Relaxed structures from a DFT study of Al(N(CH3)2)2Br adsorbed on Al-terminated Al3Ta(110)

They can include metastable forms and reference structures, such as a clean host or a free molecule. Learned potentials proposed many of the starting structures, and made any amorphous part.

A slab (Al67BrC4H12N2Ta18), relaxed in rev-vdW-DF2 with the first 48 atoms held:
104
Lattice="10.8783 0 0 -2.7196 12.8247 0 0 0 25" pbc="T T F"
Al 1.36 2.138 6
Al 4.079 2.138 6
Al 6.799 2.138 6
Al 9.518 2.138 6
Al -1.36 6.412 6
Al 1.36 6.412 6
Al 4.079 6.412 6
Al 6.799 6.412 6
Al -1.36 10.687 6
Al 1.36 10.687 6
Al 4.079 10.687 6
Al 6.799 10.687 6
Al 0 0 7.36
Ta 2.72 0 7.36
Al 5.439 0 7.36
Ta 8.159 0 7.36
Ta 0 4.275 7.36
Al 2.72 4.275 7.36
Ta 5.439 4.275 7.36
Al 8.159 4.275 7.36
Al 0 8.55 7.36
Ta 2.72 8.55 7.36
Al 5.439 8.55 7.36
Ta 8.159 8.55 7.36
Al 1.36 2.138 8.72
Al 4.079 2.138 8.72
Al 6.799 2.138 8.72
Al 9.518 2.138 8.72
Al -1.36 6.412 8.72
Al 1.36 6.412 8.72
Al 4.079 6.412 8.72
Al 6.799 6.412 8.72
Al -1.36 10.687 8.72
Al 1.36 10.687 8.72
Al 4.079 10.687 8.72
Al 6.799 10.687 8.72
Ta 0 0 10.079
Al 2.72 0 10.079
Ta 5.439 0 10.079
Al 8.159 0 10.079
Al 0 4.275 10.079
Ta 2.72 4.275 10.079
Al 5.439 4.275 10.079
Ta 8.159 4.275 10.079
Ta 0 8.55 10.079
Al 2.72 8.55 10.079
Ta 5.439 8.55 10.079
Al 8.159 8.55 10.079
Al 1.363 2.141 11.414
Al 4.081 2.141 11.421
Al 6.8 2.133 11.418
Al 9.521 2.135 11.413
Al 1.361 6.415 11.376
Al 6.793 6.407 11.391
Al 9.516 6.407 11.41
Al -1.362 10.692 11.412
Al 1.361 10.685 11.377
Al 6.794 10.693 11.389
Al 4.079 6.415 11.45
Al 4.079 10.684 11.451
Ta 2.724 -0.001 12.79
Ta 0.004 4.276 12.787
Ta 5.448 4.284 12.794
Ta 2.7 8.55 12.829
Ta 8.148 8.549 12.773
Ta 5.449 12.815 12.792
Al 0.012 0.016 12.995
Al 2.729 4.298 13.029
Al 8.169 4.257 12.996
Al 5.429 8.549 13.009
Al -0.035 8.551 12.954
Al 2.728 12.803 13.033
Al 1.308 6.429 13.966
Al 6.833 6.393 13.992
Al 9.508 6.415 14.05
Al 1.311 10.669 13.969
Al 6.832 10.708 13.99
Al 1.366 2.144 14.054
Al 4.086 2.142 14.059
Al 6.799 2.136 14.057
Al 9.517 2.128 14.053
Al -1.369 10.684 14.051
Al 4.117 6.388 14.201
Al 4.12 10.711 14.201
Al 2.944 8.55 15.626
N 3.896 6.852 16.159
N 3.915 10.236 16.158
H 2.05 5.773 16.352
H 5.903 7.532 16.409
H 5.91 9.516 16.38
H 2.089 11.343 16.376
H 3.514 4.859 16.807
C 3.034 5.854 16.84
H 3.572 12.229 16.825
C 5.164 6.898 16.917
C 5.191 10.163 16.9
C 3.075 11.242 16.855
H 5.594 5.883 16.999
H 5.641 11.169 16.981
Br 1.04 8.562 17.064
H 2.856 6.14 17.89
H 5.004 7.286 17.938
H 5.035 9.774 17.921
H 2.903 10.951 17.904

A slab (Al67BrC4H12N2Ta18), relaxed in rev-vdW-DF2 with the first 48 atoms held:
104
Lattice="10.8783 0 0 -2.7196 12.8247 0 0 0 25" pbc="T T F"
Al 1.36 2.138 6
Al 4.079 2.138 6
Al 6.799 2.138 6
Al 9.518 2.138 6
Al -1.36 6.412 6
Al 1.36 6.412 6
Al 4.079 6.412 6
Al 6.799 6.412 6
Al -1.36 10.687 6
Al 1.36 10.687 6
Al 4.079 10.687 6
Al 6.799 10.687 6
Al 0 0 7.36
Ta 2.72 0 7.36
Al 5.439 0 7.36
Ta 8.159 0 7.36
Ta 0 4.275 7.36
Al 2.72 4.275 7.36
Ta 5.439 4.275 7.36
Al 8.159 4.275 7.36
Al 0 8.55 7.36
Ta 2.72 8.55 7.36
Al 5.439 8.55 7.36
Ta 8.159 8.55 7.36
Al 1.36 2.138 8.72
Al 4.079 2.138 8.72
Al 6.799 2.138 8.72
Al 9.518 2.138 8.72
Al -1.36 6.412 8.72
Al 1.36 6.412 8.72
Al 4.079 6.412 8.72
Al 6.799 6.412 8.72
Al -1.36 10.687 8.72
Al 1.36 10.687 8.72
Al 4.079 10.687 8.72
Al 6.799 10.687 8.72
Ta 0 0 10.079
Al 2.72 0 10.079
Ta 5.439 0 10.079
Al 8.159 0 10.079
Al 0 4.275 10.079
Ta 2.72 4.275 10.079
Al 5.439 4.275 10.079
Ta 8.159 4.275 10.079
Ta 0 8.55 10.079
Al 2.72 8.55 10.079
Ta 5.439 8.55 10.079
Al 8.159 8.55 10.079
Al 1.365 2.14 11.417
Al 4.08 2.139 11.426
Al 6.796 2.137 11.418
Al 9.516 2.136 11.408
Al 1.359 6.42 11.386
Al 6.797 6.402 11.401
Al 9.518 6.411 11.386
Al -1.354 10.697 11.404
Al 4.078 10.684 11.362
Al 6.801 10.69 11.408
Al 4.075 6.41 11.459
Al 1.359 10.69 11.458
Ta 8.159 0.001 12.78
Ta -0.006 4.285 12.769
Ta 5.444 4.287 12.813
Ta 2.709 8.546 12.812
Ta 8.165 8.55 12.77
Ta -0.001 12.819 12.808
Al 5.453 8.511 12.941
Al -0.003 0.015 12.998
Al 8.158 4.254 12.99
Al -0.008 8.579 12.982
Al 2.715 12.807 13.041
Al 2.736 4.31 13.07
Al 4.13 10.675 13.927
Al 9.523 2.148 14.049
Al 1.291 6.357 14.018
Al 6.824 6.4 14.018
Al 9.486 6.405 14.002
Al -1.375 10.705 14.023
Al 6.812 10.686 14.035
Al 1.361 2.144 14.052
Al 4.077 2.138 14.069
Al 6.797 2.141 14.056
Al 4.123 6.497 14.244
Al 1.364 10.693 14.237
Al 2.428 8.388 15.525
H 5.289 8.892 15.935
N 3.946 7.25 16.178
N 1.735 10.134 16.215
H 3.724 10.927 16.358
Br 0.68 6.923 16.609
C 5.097 8.06 16.632
H -0.299 9.609 16.573
H 6.018 7.449 16.684
H 3.01 5.434 16.803
C 2.756 10.966 16.891
H 2.445 12.025 16.927
C 0.507 10.188 17.042
C 3.789 6.13 17.137
H 0.174 11.237 17.144
H 4.742 5.576 17.203
H 4.91 8.472 17.641
H 2.928 10.614 17.924
H 0.686 9.775 18.049
H 3.523 6.494 18.145

A slab (Al67BrC4H12N2Ta18), relaxed in rev-vdW-DF2 with the first 48 atoms held:
104
Lattice="10.8783 0 0 -2.7196 12.8247 0 0 0 25" pbc="T T F"
Al 1.36 2.138 6
Al 4.079 2.138 6
Al 6.799 2.138 6
Al 9.518 2.138 6
Al -1.36 6.412 6
Al 1.36 6.412 6
Al 4.079 6.412 6
Al 6.799 6.412 6
Al -1.36 10.687 6
Al 1.36 10.687 6
Al 4.079 10.687 6
Al 6.799 10.687 6
Al 0 0 7.36
Ta 2.72 0 7.36
Al 5.439 0 7.36
Ta 8.159 0 7.36
Ta 0 4.275 7.36
Al 2.72 4.275 7.36
Ta 5.439 4.275 7.36
Al 8.159 4.275 7.36
Al 0 8.55 7.36
Ta 2.72 8.55 7.36
Al 5.439 8.55 7.36
Ta 8.159 8.55 7.36
Al 1.36 2.138 8.72
Al 4.079 2.138 8.72
Al 6.799 2.138 8.72
Al 9.518 2.138 8.72
Al -1.36 6.412 8.72
Al 1.36 6.412 8.72
Al 4.079 6.412 8.72
Al 6.799 6.412 8.72
Al -1.36 10.687 8.72
Al 1.36 10.687 8.72
Al 4.079 10.687 8.72
Al 6.799 10.687 8.72
Ta 0 0 10.079
Al 2.72 0 10.079
Ta 5.439 0 10.079
Al 8.159 0 10.079
Al 0 4.275 10.079
Ta 2.72 4.275 10.079
Al 5.439 4.275 10.079
Ta 8.159 4.275 10.079
Ta 0 8.55 10.079
Al 2.72 8.55 10.079
Ta 5.439 8.55 10.079
Al 8.159 8.55 10.079
Al 1.359 2.131 11.414
Al 4.079 2.131 11.412
Al 6.803 2.142 11.416
Al 9.516 2.143 11.42
Al -1.361 6.42 11.438
Al 1.358 6.406 11.376
Al 4.082 6.405 11.375
Al 6.803 6.42 11.438
Al -1.359 10.683 11.409
Al 1.359 10.693 11.41
Al 4.083 10.694 11.412
Al 6.799 10.683 11.41
Ta 8.161 0.004 12.793
Ta 0.01 4.285 12.786
Ta 5.432 4.282 12.785
Ta 2.722 8.552 12.76
Ta 0.001 12.822 12.79
Ta 8.16 8.538 12.866
Al 0.001 0.001 13.031
Al 5.441 0.005 13.005
Al 2.72 4.233 12.97
Al 0.015 8.538 12.955
Al 5.428 8.539 12.959
Al 8.162 4.347 13.078
Al 1.416 6.388 13.965
Al 4.029 6.386 13.964
Al -1.342 10.689 14.042
Al 1.369 10.689 14.042
Al 4.073 10.689 14.044
Al 6.784 10.688 14.045
Al 1.356 2.142 14.057
Al 4.084 2.141 14.053
Al 6.804 2.15 14.051
Al 9.52 2.151 14.055
Al -1.237 6.418 14.169
Al 6.683 6.412 14.166
Al 8.159 8.1 15.707
H 0.011 8.742 15.902
H 5.412 8.7 15.919
N 6.614 6.941 16.127
N -1.158 6.962 16.128
H 4.52 7.245 16.448
H 0.933 7.307 16.43
C -0.035 7.838 16.528
C 5.479 7.794 16.541
H 7.246 4.963 16.623
H 9.134 4.973 16.647
C -1.116 5.786 17.026
C 6.601 5.758 17.014
H 5.578 5.345 17.052
H -0.083 5.397 17.062
Br 8.144 9.896 17.266
H 5.597 8.107 17.593
H -0.151 8.154 17.579
H 6.912 6.014 18.041
H 9.453 6.045 18.053

A slab (Al67BrC4H12N2Ta18), relaxed in rev-vdW-DF2 with the first 48 atoms held:
104
Lattice="10.8783 0 0 -2.7196 12.8247 0 0 0 25" pbc="T T F"
Al 1.36 2.138 6
Al 4.079 2.138 6
Al 6.799 2.138 6
Al 9.518 2.138 6
Al -1.36 6.412 6
Al 1.36 6.412 6
Al 4.079 6.412 6
Al 6.799 6.412 6
Al -1.36 10.687 6
Al 1.36 10.687 6
Al 4.079 10.687 6
Al 6.799 10.687 6
Al 0 0 7.36
Ta 2.72 0 7.36
Al 5.439 0 7.36
Ta 8.159 0 7.36
Ta 0 4.275 7.36
Al 2.72 4.275 7.36
Ta 5.439 4.275 7.36
Al 8.159 4.275 7.36
Al 0 8.55 7.36
Ta 2.72 8.55 7.36
Al 5.439 8.55 7.36
Ta 8.159 8.55 7.36
Al 1.36 2.138 8.72
Al 4.079 2.138 8.72
Al 6.799 2.138 8.72
Al 9.518 2.138 8.72
Al -1.36 6.412 8.72
Al 1.36 6.412 8.72
Al 4.079 6.412 8.72
Al 6.799 6.412 8.72
Al -1.36 10.687 8.72
Al 1.36 10.687 8.72
Al 4.079 10.687 8.72
Al 6.799 10.687 8.72
Ta 0 0 10.079
Al 2.72 0 10.079
Ta 5.439 0 10.079
Al 8.159 0 10.079
Al 0 4.275 10.079
Ta 2.72 4.275 10.079
Al 5.439 4.275 10.079
Ta 8.159 4.275 10.079
Ta 0 8.55 10.079
Al 2.72 8.55 10.079
Ta 5.439 8.55 10.079
Al 8.159 8.55 10.079
Al 1.357 2.145 11.437
Al 4.077 2.131 11.376
Al 6.801 2.131 11.374
Al 9.521 2.145 11.439
Al -1.36 6.408 11.408
Al 1.36 6.408 11.41
Al 4.078 6.419 11.411
Al 6.802 6.419 11.411
Al -1.363 10.693 11.42
Al 1.359 10.68 11.414
Al 4.079 10.68 11.412
Al 6.802 10.692 11.416
Ta 2.728 0.01 12.785
Ta 8.15 0.007 12.785
Ta 5.44 4.277 12.76
Ta 2.719 8.547 12.79
Ta 8.16 8.554 12.793
Ta 0 4.263 12.866
Al 2.733 4.263 12.958
Al 8.146 4.264 12.956
Al 0 8.551 13.031
Al 5.44 8.555 13.005
Al 2.719 12.782 12.97
Al 0.001 0.072 13.078
Al 4.134 2.113 13.965
Al 6.746 2.111 13.964
Al 1.377 6.413 14.044
Al 4.087 6.413 14.043
Al 6.791 6.415 14.043
Al 9.504 6.414 14.042
Al -1.36 10.7 14.055
Al 1.354 10.692 14.057
Al 4.082 10.691 14.053
Al 6.802 10.699 14.051
Al 1.479 2.139 14.166
Al 9.399 2.141 14.167
Al 0.001 3.825 15.706
H 2.748 4.432 15.92
H 8.147 4.461 15.905
N 1.55 2.67 16.128
N 9.32 2.684 16.127
H 3.643 2.978 16.445
H 7.23 3.022 16.431
C 2.684 3.525 16.54
C 8.196 3.556 16.53
H 0.923 0.69 16.623
H 9.918 0.699 16.645
C 1.566 1.486 17.014
C 9.282 1.507 17.022
H 2.591 1.077 17.052
H 8.251 1.111 17.052
Br 0.01 5.62 17.265
H 2.567 3.836 17.593
H 8.312 3.869 17.582
H 1.256 1.742 18.042
H 9.585 1.766 18.05
